Relaxed structures from a DFT study of interstitial O in SiC (P63mc); 4H polytype

They can include metastable forms, forms that only their symmetry keeps from distorting, and reference structures, such as a clean host or a free molecule. Many lattices were held, and may come from another functional. Learned potentials proposed many of the starting structures, and made any amorphous part.

A supercell with the defect (80 C, 1 O and 80 Si atoms, charge -1, net moment 1 μB), relaxed in HSE06:
161
Lattice="-6.1558 10.6622 0 7.6948 -2.6655 -10.0772 -12.3116 -5.3311 0" pbc="T T T"
Si 0 5.329 -10.074
Si -1.472 2.649 -9.968
Si -4.625 2.66 -9.971
Si -3.057 5.395 -9.97
C -6.158 -5.331 -8.206
C -3.071 -5.331 -8.204
C -7.699 -2.663 -8.206
C -4.612 -2.659 -8.203
C -1.531 -2.66 -8.201
C 1.541 -2.665 -8.185
C 4.615 -2.671 -8.199
C -9.236 -0.001 -8.187
C -6.165 0 -8.187
C -3.077 0.008 -8.187
C 0 0.003 -8.184
C 3.069 0.004 -8.205
C -10.775 2.659 -8.205
C -7.701 2.659 -8.187
C 1.541 2.665 -8.182
C -6.149 5.329 -8.188
C 0 5.331 -8.18
C -4.659 2.641 -8.092
C -1.511 2.657 -8.102
C -3.072 5.358 -8.105
Si -4.613 -6.226 -7.586
Si 0 -3.555 -7.559
Si -6.159 -3.546 -7.586
Si -3.07 -3.55 -7.579
Si -7.697 -0.893 -7.559
Si -4.621 -0.88 -7.565
Si -1.541 -0.887 -7.558
Si 1.535 -0.889 -7.559
Si 4.602 -0.895 -7.592
Si -9.24 1.777 -7.558
Si 3.081 1.776 -7.562
Si -7.69 4.436 -7.565
Si 1.54 4.442 -7.552
Si -0.001 7.111 -7.559
Si -6.182 1.763 -7.513
Si -3.086 1.774 -7.523
Si 0.017 1.769 -7.518
Si -4.624 4.437 -7.524
Si -1.531 4.448 -7.519
Si -3.078 7.126 -7.522
C -7.733 -6.237 -5.727
C -9.234 -3.557 -5.666
C -6.172 -3.546 -5.709
C -3.064 -3.545 -5.698
C -10.775 -0.889 -5.656
C -7.701 -0.893 -5.663
C -4.624 -0.879 -5.681
C -1.543 -0.887 -5.661
C 1.529 -0.89 -5.664
C -12.317 1.779 -5.663
C -9.243 1.776 -5.662
C -10.776 4.428 -5.71
C -7.691 4.435 -5.681
C -6.158 7.108 -5.662
C -6.176 1.767 -5.629
C -3.08 1.775 -5.635
C 0.009 1.771 -5.633
C -4.622 4.443 -5.636
C -1.537 4.445 -5.633
C -3.084 7.115 -5.639
Si -6.186 -5.346 -5.15
Si -4.616 -2.673 -5.083
Si 3.074 -0.005 -5.05
Si -9.243 5.339 -5.082
Si -10.764 -2.666 -5.029
Si -7.691 -2.67 -5.046
Si -1.544 -2.666 -5.044
Si -12.309 0.006 -5.029
Si -9.232 0.002 -5.035
Si -6.162 -0.008 -5.029
Si -3.084 -0.006 -5.033
Si -0.004 -0.004 -5.029
Si -10.777 2.675 -5.045
Si -7.705 2.668 -5.029
Si -4.628 2.662 -5.026
Si -1.537 2.664 -5.024
Si -6.165 5.33 -5.034
Si -3.082 5.335 -5.024
Si -4.623 7.999 -5.031
Si -1.543 8.005 -5.04
C -12.424 5.269 -3.336
C -9.245 -5.333 -3.157
C -4.614 -2.619 -3.211
C -13.855 2.66 -3.151
C -9.191 5.313 -3.21
C -10.766 -2.665 -3.144
C -7.685 -2.673 -3.15
C -12.306 0.006 -3.144
C -9.234 0.001 -3.147
C -6.158 -0.008 -3.141
C -3.077 -0.004 -3.146
C -0.005 -0.005 -3.143
C -10.773 2.68 -3.148
C -7.703 2.668 -3.142
C -4.622 2.662 -3.139
C -1.536 2.668 -3.139
C -6.157 5.335 -3.146
C -3.079 5.33 -3.139
C -7.7 7.992 -3.147
C -4.623 7.998 -3.144
Si -10.821 6.194 -3.024
Si -7.679 -4.468 -2.541
Si -10.772 -4.447 -2.525
Si -12.304 -1.772 -2.52
Si -9.222 -1.778 -2.522
Si -6.134 -1.789 -2.519
Si -3.093 -1.784 -2.525
Si -13.85 0.893 -2.523
Si -10.765 0.902 -2.52
Si -7.692 0.892 -2.526
Si -4.618 0.879 -2.52
Si -1.54 0.887 -2.523
Si -15.389 3.556 -2.523
Si -12.325 3.582 -2.539
Si -9.232 3.577 -2.518
Si -6.165 3.559 -2.521
Si -3.08 3.552 -2.519
Si -7.705 6.21 -2.521
Si -4.62 6.221 -2.521
Si -6.162 8.879 -2.518
O -11.235 5.95 -1.467
C -10.766 -4.444 -0.628
C -12.302 -1.772 -0.627
C -9.218 -1.776 -0.626
C -6.135 -1.787 -0.615
C -13.844 0.895 -0.627
C -10.762 0.9 -0.625
C -7.686 0.893 -0.627
C -4.612 0.889 -0.624
C -1.533 0.892 -0.628
C -15.389 3.554 -0.626
C -12.311 3.574 -0.616
C -9.231 3.576 -0.614
C -6.155 3.558 -0.625
C -3.075 3.556 -0.627
C -13.833 6.208 -0.617
C -7.684 6.218 -0.614
C -4.612 6.222 -0.626
C -9.229 8.89 -0.621
C -6.156 8.881 -0.623
C -10.721 6.248 -0.193
Si -10.762 -2.665 -0.012
Si -7.68 -2.677 -0.003
Si -12.303 0.008 -0.011
Si -9.225 0.004 -0.01
Si -6.15 -0.002 -0.003
Si -3.072 0.002 -0.01
Si 0.004 -0.004 -0.011
Si -13.847 2.674 -0.001
Si -10.774 2.683 -0.002
Si -7.694 2.67 -0.002
Si -4.619 2.668 -0.011
Si -1.534 2.668 -0.013
Si -15.381 5.329 -0.001
Si -6.147 5.332 0
Si -3.075 5.335 -0.012
Si -4.615 7.997 -0.002
